Relaxed structures: P63/mmc Ti3AlC2(0001) on P6/mmm LaZn5(10-10)

8 cells of Ti3AlC2(0001) on 3 of LaZn5(10-10), with [1-100] along [1-210]; the film is strained by +2.3% and +1.8% in the plane and −1.1% along its normal. The learned potential PET-MAD placed the film on the substrate, for up to three pairs of terminations. DFT then relaxed up to 6 Å on each side of the interface, with the rest of the substrate held and the rest of the film rigid, and the same atoms of each slab alone.

The interface (16 Al, 32 C, 9 La, 48 Ti and 45 Zn atoms), relaxed in r2SCAN+rVV10:
150
Lattice="0 5.4098 0 -12.5488 0 0 0 0 44.8" pbc="T T F"
La -8.368 2.705 7.261
La -4.185 2.705 7.261
La -0.002 2.705 7.261
Zn -10.461 0.001 7.35
Zn -6.278 0.001 7.35
Zn -2.095 0.001 7.35
Zn -8.37 0.002 8.799
Zn -4.187 0.002 8.799
Zn -0.004 0.002 8.799
Zn -10.461 1.387 9.572
Zn -6.278 1.387 9.572
Zn -2.095 1.387 9.572
Zn -10.46 4.02 9.569
Zn -6.278 4.02 9.569
Zn -2.095 4.02 9.569
Zn -8.369 2.704 10.358
Zn -4.186 2.704 10.358
Zn -0.003 2.704 10.358
La -12.547 0 11.888
La -8.364 0 11.888
La -4.181 0 11.888
Zn -10.46 2.702 11.895
Zn -6.277 2.702 11.895
Zn -2.094 2.702 11.895
Zn -8.366 2.705 13.414
Zn -4.183 2.705 13.414
Zn 0 2.705 13.414
Zn -10.457 1.353 14.195
Zn -6.274 1.353 14.195
Zn -2.091 1.353 14.195
Zn -10.457 4.057 14.195
Zn -6.274 4.057 14.195
Zn -2.091 4.057 14.195
Zn -4.189 0.01 14.973
Zn -12.546 5.408 14.978
Zn -8.362 5.401 14.985
La -12.547 2.701 16.481
La -8.353 2.696 16.493
La -4.194 2.713 16.508
Zn -10.45 0.112 16.578
Zn -2.105 5.298 16.551
Zn -6.264 5.399 16.601
Zn -2.032 1.36 18.566
Zn -10.501 3.994 18.566
Zn -6.369 1.399 18.794
Zn -6.177 3.993 18.825
Zn -10.413 1.441 18.994
Zn -2.133 4.009 18.98
Zn -4.183 0.032 19.087
Zn -8.388 5.359 19.233
Zn -12.513 5.393 19.256
Zn -4.129 2.52 19.549
Zn -0.054 2.683 19.525
Zn -8.36 2.856 19.523
Ti -2.362 1.417 21.506
Ti -10.204 4.09 21.51
Ti -11.773 1.37 21.603
Ti -8.648 1.363 21.604
Ti -5.493 1.392 21.554
Ti -7.085 4.106 21.567
Ti -3.932 4.107 21.578
Ti -0.793 4.108 21.599
C -10.209 0.466 22.606
C -7.065 0.493 22.602
C -3.926 0.509 22.588
C -0.807 0.508 22.606
C -11.763 3.199 22.609
C -8.647 3.193 22.614
C -5.51 3.2 22.592
C -2.364 3.199 22.593
Ti -10.206 2.303 23.891
Ti -7.07 2.298 23.892
Ti -3.93 2.296 23.884
Ti -0.801 2.296 23.894
Ti -11.769 4.99 23.895
Ti -8.643 4.986 23.891
Ti -5.5 5.004 23.889
Ti -2.368 5.016 23.885
C -11.777 1.392 25.169
C -8.638 1.391 25.171
C -5.501 1.395 25.166
C -2.365 1.397 25.166
C -10.207 4.098 25.171
C -7.069 4.1 25.167
C -3.933 4.101 25.165
C -0.796 4.101 25.168
Ti -10.207 0.492 26.219
Ti -7.07 0.492 26.219
Ti -3.933 0.492 26.219
Ti -0.796 0.492 26.219
Ti -11.776 3.197 26.219
Ti -8.639 3.197 26.219
Ti -5.502 3.197 26.219
Ti -2.364 3.197 26.219
Al -10.207 2.296 28.486
Al -7.07 2.296 28.486
Al -3.933 2.296 28.486
Al -0.796 2.296 28.486
Al -11.776 5.001 28.486
Al -8.639 5.001 28.486
Al -5.502 5.001 28.486
Al -2.365 5.001 28.486
Ti -10.207 0.492 30.753
Ti -7.07 0.492 30.753
Ti -3.933 0.492 30.753
Ti -0.796 0.492 30.753
Ti -11.776 3.197 30.753
Ti -8.639 3.197 30.753
Ti -5.502 3.197 30.753
Ti -2.364 3.197 30.753
C -11.776 1.393 31.806
C -8.639 1.393 31.806
C -5.501 1.393 31.806
C -2.364 1.393 31.806
C -10.207 4.098 31.806
C -7.07 4.098 31.806
C -3.933 4.098 31.806
C -0.796 4.098 31.806
Ti -10.209 2.295 33.082
Ti -7.072 2.295 33.082
Ti -3.934 2.295 33.082
Ti -0.797 2.295 33.082
Ti -11.777 5 33.082
Ti -8.64 5 33.082
Ti -5.503 5 33.082
Ti -2.366 5 33.082
C -10.208 0.491 34.354
C -7.071 0.491 34.354
C -3.933 0.491 34.354
C -0.796 0.491 34.354
C -11.777 3.196 34.354
C -8.639 3.196 34.354
C -5.502 3.196 34.354
C -2.365 3.196 34.354
Ti -11.777 1.393 35.417
Ti -8.64 1.393 35.417
Ti -5.503 1.393 35.417
Ti -2.365 1.393 35.417
Ti -10.208 4.098 35.417
Ti -7.071 4.098 35.417
Ti -3.934 4.098 35.417
Ti -0.797 4.098 35.417
Al -10.202 2.291 37.637
Al -7.065 2.291 37.637
Al -3.928 2.291 37.637
Al -0.791 2.291 37.637
Al -11.771 4.996 37.637
Al -8.634 4.996 37.637
Al -5.497 4.996 37.637
Al -2.359 4.996 37.637

The strained slab of P63/mmc Ti3AlC2(0001) alone (16 Al, 32 C and 48 Ti atoms), relaxed in r2SCAN+rVV10:
96
Lattice="0 5.4098 0 -12.5488 0 0 0 0 30.24" pbc="T T F"
Ti -11.771 1.391 7.079
Ti -8.633 1.391 7.079
Ti -5.496 1.391 7.079
Ti -2.359 1.391 7.079
Ti -10.202 4.096 7.079
Ti -7.065 4.096 7.079
Ti -3.927 4.096 7.079
Ti -0.79 4.096 7.079
C -10.202 0.49 8.056
C -7.065 0.49 8.056
C -3.927 0.49 8.056
C -0.79 0.49 8.056
C -11.771 3.195 8.056
C -8.633 3.195 8.056
C -5.496 3.195 8.056
C -2.359 3.195 8.056
Ti -10.202 2.293 9.387
Ti -7.065 2.293 9.387
Ti -3.927 2.293 9.387
Ti -0.79 2.293 9.387
Ti -11.771 4.998 9.387
Ti -8.633 4.998 9.387
Ti -5.496 4.998 9.387
Ti -2.359 4.998 9.387
C -11.771 1.391 10.653
C -8.633 1.391 10.653
C -5.496 1.391 10.654
C -2.359 1.391 10.653
C -10.202 4.096 10.654
C -7.065 4.096 10.653
C -3.927 4.096 10.653
C -0.79 4.096 10.654
Ti -10.202 0.489 11.705
Ti -7.065 0.489 11.705
Ti -3.927 0.489 11.705
Ti -0.79 0.489 11.705
Ti -11.771 3.194 11.705
Ti -8.633 3.194 11.705
Ti -5.496 3.194 11.705
Ti -2.359 3.194 11.705
Al -10.202 2.293 13.972
Al -7.065 2.293 13.972
Al -3.928 2.293 13.972
Al -0.791 2.293 13.972
Al -11.771 4.998 13.972
Al -8.634 4.998 13.972
Al -5.496 4.998 13.972
Al -2.359 4.998 13.972
Ti -10.202 0.489 16.239
Ti -7.065 0.489 16.239
Ti -3.927 0.489 16.239
Ti -0.79 0.489 16.239
Ti -11.771 3.194 16.239
Ti -8.633 3.194 16.239
Ti -5.496 3.194 16.239
Ti -2.359 3.194 16.239
C -11.77 1.39 17.292
C -8.633 1.39 17.292
C -5.496 1.39 17.292
C -2.359 1.39 17.292
C -10.202 4.095 17.292
C -7.065 4.095 17.292
C -3.927 4.095 17.292
C -0.79 4.095 17.292
Ti -10.204 2.292 18.568
Ti -7.066 2.292 18.568
Ti -3.929 2.292 18.568
Ti -0.792 2.292 18.568
Ti -11.772 4.997 18.568
Ti -8.635 4.997 18.568
Ti -5.498 4.997 18.568
Ti -2.361 4.997 18.568
C -10.203 0.488 19.84
C -7.065 0.488 19.84
C -3.928 0.488 19.84
C -0.791 0.488 19.84
C -11.771 3.193 19.84
C -8.634 3.193 19.84
C -5.497 3.193 19.84
C -2.36 3.193 19.84
Ti -11.772 1.39 20.903
Ti -8.634 1.39 20.903
Ti -5.497 1.39 20.903
Ti -2.36 1.39 20.903
Ti -10.203 4.095 20.903
Ti -7.066 4.095 20.903
Ti -3.929 4.095 20.903
Ti -0.791 4.095 20.903
Al -10.197 2.288 23.123
Al -7.06 2.288 23.123
Al -3.922 2.288 23.123
Al -0.785 2.288 23.123
Al -11.765 4.993 23.123
Al -8.628 4.993 23.123
Al -5.491 4.993 23.123
Al -2.354 4.993 23.123

The interface (16 Al, 32 C, 9 La, 48 Ti and 45 Zn atoms), relaxed in r2SCAN+rVV10:
150
Lattice="0 5.4098 0 -12.5488 0 0 0 0 44.8" pbc="T T F"
Zn -10.462 1.277 7.123
Zn -6.279 1.277 7.123
Zn -2.096 1.277 7.123
Zn -10.463 4.127 7.126
Zn -6.28 4.127 7.126
Zn -2.097 4.127 7.126
Zn -8.372 2.7 7.476
Zn -4.189 2.7 7.476
Zn -0.006 2.7 7.476
La -8.365 5.407 9.136
La -4.182 5.407 9.136
La 0 5.407 9.136
Zn -10.46 2.702 9.297
Zn -6.277 2.702 9.297
Zn -2.094 2.702 9.297
Zn -8.368 2.702 10.764
Zn -4.185 2.702 10.764
Zn -0.002 2.702 10.764
Zn -10.459 1.341 11.538
Zn -6.276 1.341 11.538
Zn -2.093 1.341 11.538
Zn -10.458 4.071 11.531
Zn -6.275 4.071 11.531
Zn -2.092 4.071 11.531
Zn -8.366 0 12.277
Zn -4.183 0 12.277
Zn 0 0 12.277
Zn -10.457 0 13.839
Zn -6.274 0 13.839
Zn -2.091 0 13.839
La -8.366 2.705 13.839
La -4.183 2.705 13.839
La 0 2.705 13.839
Zn -12.535 0 15.395
Zn -8.365 0.029 15.406
Zn -4.2 5.407 15.399
Zn -10.476 1.348 16.232
Zn -6.255 1.352 16.237
Zn -2.095 1.372 16.181
Zn -10.429 4.077 16.23
Zn -6.307 4.081 16.238
Zn -2.091 4.117 16.172
Zn -12.53 2.788 16.945
Zn -8.364 2.603 16.991
Zn -4.207 2.805 16.95
Zn -2.091 2.759 18.417
La -4.18 0.138 18.496
La -0.003 0.114 18.492
La -8.374 5.249 18.509
Zn -10.489 2.728 18.643
Zn -6.245 2.741 18.676
Zn -8.377 2.431 19.787
Zn -4.05 2.895 19.782
Zn -0.121 2.86 19.774
Ti -9.951 1.316 21.727
Ti -6.845 1.313 21.731
Ti -2.12 3.949 21.701
Ti -3.69 1.245 21.811
Ti -0.556 1.248 21.81
Ti -11.518 3.998 21.782
Ti -8.397 4.032 21.813
Ti -5.276 3.993 21.779
C -2.124 0.332 22.775
C -11.525 0.386 22.779
C -8.398 0.423 22.794
C -5.27 0.382 22.777
C -9.96 3.094 22.79
C -6.835 3.093 22.791
C -3.693 3.071 22.8
C -0.552 3.072 22.8
Ti -11.534 2.184 24.088
Ti -8.397 2.192 24.086
Ti -5.262 2.182 24.089
Ti -2.124 2.181 24.089
Ti -9.965 4.907 24.093
Ti -6.83 4.905 24.093
Ti -3.688 4.867 24.087
Ti -0.558 4.868 24.088
C -9.967 1.286 25.363
C -6.828 1.286 25.364
C -3.691 1.278 25.364
C -0.555 1.278 25.364
C -11.533 3.989 25.361
C -8.398 3.993 25.364
C -5.262 3.988 25.36
C -2.123 3.983 25.358
Ti -11.535 0.379 26.415
Ti -8.398 0.379 26.415
Ti -5.261 0.379 26.415
Ti -2.123 0.379 26.415
Ti -9.966 3.084 26.415
Ti -6.829 3.084 26.415
Ti -3.692 3.084 26.415
Ti -0.555 3.084 26.415
Al -11.535 2.183 28.682
Al -8.398 2.183 28.682
Al -5.261 2.183 28.682
Al -2.124 2.183 28.682
Al -9.967 4.888 28.682
Al -6.83 4.888 28.682
Al -3.692 4.888 28.682
Al -0.555 4.888 28.682
Ti -11.535 0.379 30.949
Ti -8.398 0.379 30.949
Ti -5.261 0.379 30.949
Ti -2.123 0.379 30.949
Ti -9.966 3.084 30.949
Ti -6.829 3.084 30.949
Ti -3.692 3.084 30.949
Ti -0.555 3.084 30.949
C -9.966 1.28 32.002
C -6.829 1.28 32.002
C -3.692 1.28 32.002
C -0.555 1.28 32.002
C -11.535 3.985 32.002
C -8.398 3.985 32.002
C -5.261 3.985 32.002
C -2.123 3.985 32.002
Ti -11.537 2.182 33.278
Ti -8.399 2.182 33.278
Ti -5.262 2.182 33.278
Ti -2.125 2.182 33.278
Ti -9.968 4.887 33.278
Ti -6.831 4.887 33.278
Ti -3.694 4.887 33.278
Ti -0.556 4.887 33.278
C -11.536 0.378 34.55
C -8.398 0.378 34.55
C -5.261 0.378 34.55
C -2.124 0.378 34.55
C -9.967 3.083 34.55
C -6.83 3.083 34.55
C -3.693 3.083 34.55
C -0.555 3.083 34.55
Ti -9.967 1.28 35.612
Ti -6.83 1.28 35.612
Ti -3.693 1.28 35.612
Ti -0.556 1.28 35.612
Ti -11.536 3.985 35.612
Ti -8.399 3.985 35.612
Ti -5.262 3.985 35.612
Ti -2.125 3.985 35.612
Al -11.53 2.178 37.833
Al -8.393 2.178 37.833
Al -5.256 2.178 37.833
Al -2.118 2.178 37.833
Al -9.961 4.883 37.833
Al -6.824 4.883 37.833
Al -3.687 4.883 37.833
Al -0.55 4.883 37.833

The interface (16 Al, 32 C, 9 La, 48 Ti and 45 Zn atoms), relaxed in r2SCAN+rVV10:
150
Lattice="0 5.4098 0 -12.5488 0 0 0 0 44.8" pbc="T T F"
Zn -8.375 5.402 7.007
Zn -4.192 5.402 7.007
Zn -0.009 5.402 7.007
Zn -10.464 1.282 7.776
Zn -6.282 1.282 7.776
Zn -2.099 1.282 7.776
Zn -10.463 4.118 7.78
Zn -6.28 4.118 7.78
Zn -2.097 4.118 7.78
Zn -8.372 2.699 8.11
Zn -4.189 2.699 8.11
Zn -0.006 2.699 8.11
Zn -10.459 2.702 9.953
Zn -6.276 2.702 9.953
Zn -2.093 2.702 9.953
La -12.547 5.408 9.989
La -8.364 5.408 9.989
La -4.181 5.408 9.989
Zn -8.366 2.702 11.522
Zn -4.183 2.702 11.522
Zn -0.001 2.702 11.522
Zn -10.457 1.353 12.264
Zn -6.274 1.353 12.264
Zn -2.091 1.353 12.264
Zn -10.457 4.057 12.264
Zn -6.274 4.057 12.264
Zn -2.091 4.057 12.264
Zn -8.366 0 13.045
Zn -4.183 0 13.045
Zn 0 0 13.045
Zn -6.274 0.014 14.593
La -8.376 2.703 14.609
La -4.172 2.704 14.608
La 0 2.706 14.61
Zn -10.458 5.405 14.607
Zn -2.09 5.408 14.606
Zn 0.001 0.008 16.136
Zn -8.362 5.407 16.113
Zn -4.185 5.406 16.114
Zn -10.457 1.379 16.973
Zn -6.274 1.375 16.969
Zn -2.09 1.375 16.978
Zn -10.463 4.041 16.984
Zn -6.273 4.036 16.953
Zn -2.084 4.042 16.982
Zn -8.347 2.718 17.716
Zn -4.197 2.719 17.715
Zn -0.001 2.699 17.737
La -8.373 0.01 19.133
La -4.18 0.007 19.13
La -12.541 0.011 19.182
Zn -10.409 2.716 19.454
Zn -6.266 2.654 19.483
Zn -2.143 2.705 19.456
Ti -6.208 4.155 21.85
Ti -10.876 1.403 21.863
Ti -1.542 1.409 21.862
Ti -7.736 1.452 21.858
Ti -4.668 1.457 21.858
Ti -12.476 4.034 21.884
Ti -9.374 4.094 21.863
Ti -3.038 4.106 21.859
C -12.481 0.483 22.823
C -9.332 0.51 22.864
C -6.204 0.538 22.893
C -3.079 0.515 22.87
C -10.907 3.197 22.908
C -7.773 3.234 22.874
C -4.638 3.237 22.871
C -1.505 3.2 22.905
Ti -12.481 2.295 24.181
Ti -9.336 2.309 24.179
Ti -6.205 2.329 24.179
Ti -3.075 2.312 24.179
Ti -10.913 5.018 24.177
Ti -7.777 5.031 24.177
Ti -4.635 5.033 24.178
Ti -1.498 5.019 24.177
C -12.48 4.116 25.447
C -9.342 4.119 25.449
C -6.205 4.123 25.45
C -3.069 4.12 25.449
C -10.911 1.41 25.452
C -7.774 1.417 25.453
C -4.637 1.417 25.453
C -1.5 1.411 25.452
Ti -12.48 0.511 26.504
Ti -9.343 0.511 26.504
Ti -6.205 0.511 26.504
Ti -3.068 0.511 26.504
Ti -10.911 3.216 26.504
Ti -7.774 3.216 26.504
Ti -4.637 3.216 26.504
Ti -1.5 3.216 26.504
Al -12.48 2.315 28.77
Al -9.343 2.315 28.77
Al -6.206 2.315 28.77
Al -3.069 2.315 28.77
Al -10.912 5.02 28.77
Al -7.774 5.02 28.77
Al -4.637 5.02 28.77
Al -1.5 5.02 28.77
Ti -12.48 0.511 31.038
Ti -9.343 0.511 31.038
Ti -6.206 0.511 31.038
Ti -3.068 0.511 31.038
Ti -10.911 3.216 31.038
Ti -7.774 3.216 31.038
Ti -4.637 3.216 31.038
Ti -1.5 3.216 31.038
C -10.911 1.412 32.091
C -7.774 1.412 32.091
C -4.637 1.412 32.091
C -1.5 1.412 32.091
C -12.48 4.117 32.091
C -9.343 4.117 32.091
C -6.205 4.117 32.091
C -3.068 4.117 32.091
Ti -12.482 2.314 33.367
Ti -9.344 2.314 33.367
Ti -6.207 2.314 33.367
Ti -3.07 2.314 33.367
Ti -10.913 5.019 33.367
Ti -7.776 5.019 33.367
Ti -4.639 5.019 33.367
Ti -1.501 5.019 33.367
C -12.481 0.51 34.639
C -9.343 0.51 34.639
C -6.206 0.51 34.639
C -3.069 0.51 34.639
C -10.912 3.215 34.639
C -7.775 3.215 34.639
C -4.638 3.215 34.639
C -1.5 3.215 34.639
Ti -10.912 1.412 35.701
Ti -7.775 1.412 35.701
Ti -4.638 1.412 35.701
Ti -1.501 1.412 35.701
Ti -12.481 4.117 35.701
Ti -9.344 4.117 35.701
Ti -6.207 4.117 35.701
Ti -3.07 4.117 35.701
Al -12.475 2.31 37.921
Al -9.338 2.31 37.921
Al -6.201 2.31 37.921
Al -3.063 2.31 37.921
Al -10.906 5.015 37.921
Al -7.769 5.015 37.921
Al -4.632 5.015 37.921
Al -1.495 5.015 37.921
